Relaxed structures: Ge/Si0.03125Ge0.96875 on Ge(001)

Each layer is strained to the substrate's lattice, and an alloy is one quasirandom cell.

A superlattice of the two layers (Ge94Si2), relaxed in r2SCAN:
96
Lattice="7.9903 0 0 0 7.9903 0 0 0 33.8684" pbc="T T T"
Ge 0 0 0.71
Ge 3.995 0 0.708
Ge 0 3.995 0.708
Ge 3.995 3.995 0.696
Ge 1.998 0 2.12
Ge 5.992 0 2.12
Ge 2 3.995 2.116
Ge 5.99 3.995 2.116
Ge 1.998 1.998 3.531
Ge 5.992 1.998 3.531
Ge 1.998 5.992 3.531
Ge 5.992 5.992 3.531
Ge 0 1.998 4.943
Ge 3.995 1.998 4.945
Ge 0 5.992 4.943
Ge 3.995 5.992 4.945
Ge 0 0 6.356
Ge 3.995 0 6.357
Ge 0 3.995 6.357
Ge 3.995 3.995 6.357
Ge 1.998 0 7.77
Ge 5.993 0 7.77
Ge 1.998 3.995 7.77
Ge 5.993 3.995 7.77
Ge 1.998 1.998 9.183
Ge 5.992 1.998 9.183
Ge 1.998 5.992 9.183
Ge 5.992 5.992 9.183
Ge 0 1.998 10.595
Ge 3.995 1.999 10.597
Ge 0 5.992 10.595
Ge 3.995 5.991 10.597
Ge 0 0 12.006
Ge 3.995 0 12.008
Ge 0 3.995 12.008
Ge 3.995 3.995 12.015
Ge 1.997 0 13.419
Ge 5.994 0 13.419
Ge 1.993 3.995 13.427
Ge 5.997 3.995 13.427
Ge 1.992 1.993 14.836
Ge 5.998 1.993 14.836
Ge 1.992 5.997 14.836
Ge 5.998 5.997 14.837
Ge 3.995 1.996 16.24
Ge 3.995 5.994 16.24
Ge 0 1.972 16.262
Ge 0 6.018 16.262
Si 0 0 17.649
Ge 0 3.995 17.65
Ge 3.995 3.995 17.649
Ge 3.995 0 17.651
Ge 1.968 0 19.036
Ge 6.022 0 19.036
Ge 1.997 3.995 19.061
Ge 5.993 3.995 19.061
Ge 1.993 1.992 20.464
Ge 5.997 1.992 20.464
Ge 1.993 5.998 20.464
Ge 5.997 5.998 20.464
Ge 0 1.998 21.881
Ge 3.995 1.994 21.874
Ge 0 5.993 21.881
Ge 3.995 5.997 21.874
Ge 0 0 23.291
Ge 3.995 0 23.291
Ge 0 3.995 23.292
Ge 3.995 3.995 23.292
Ge 1.998 0 24.702
Ge 5.993 0 24.702
Ge 1.993 3.995 24.709
Ge 5.997 3.995 24.709
Ge 1.993 1.993 26.119
Ge 5.998 1.993 26.119
Ge 1.993 5.997 26.119
Ge 5.998 5.997 26.119
Ge 0 1.97 27.547
Ge 3.995 1.997 27.523
Ge 0 6.021 27.547
Ge 3.995 5.993 27.523
Si 0 0 28.933
Ge 3.995 0 28.934
Ge 0 3.995 28.934
Ge 3.995 3.995 28.934
Ge 1.969 0 30.32
Ge 6.021 0 30.32
Ge 1.997 3.995 30.345
Ge 5.994 3.995 30.345
Ge 1.993 1.992 31.748
Ge 5.998 1.992 31.748
Ge 1.993 5.998 31.748
Ge 5.998 5.998 31.748
Ge 0 1.997 33.166
Ge 3.995 1.991 33.155
Ge 0 5.993 33.166
Ge 3.995 6 33.155
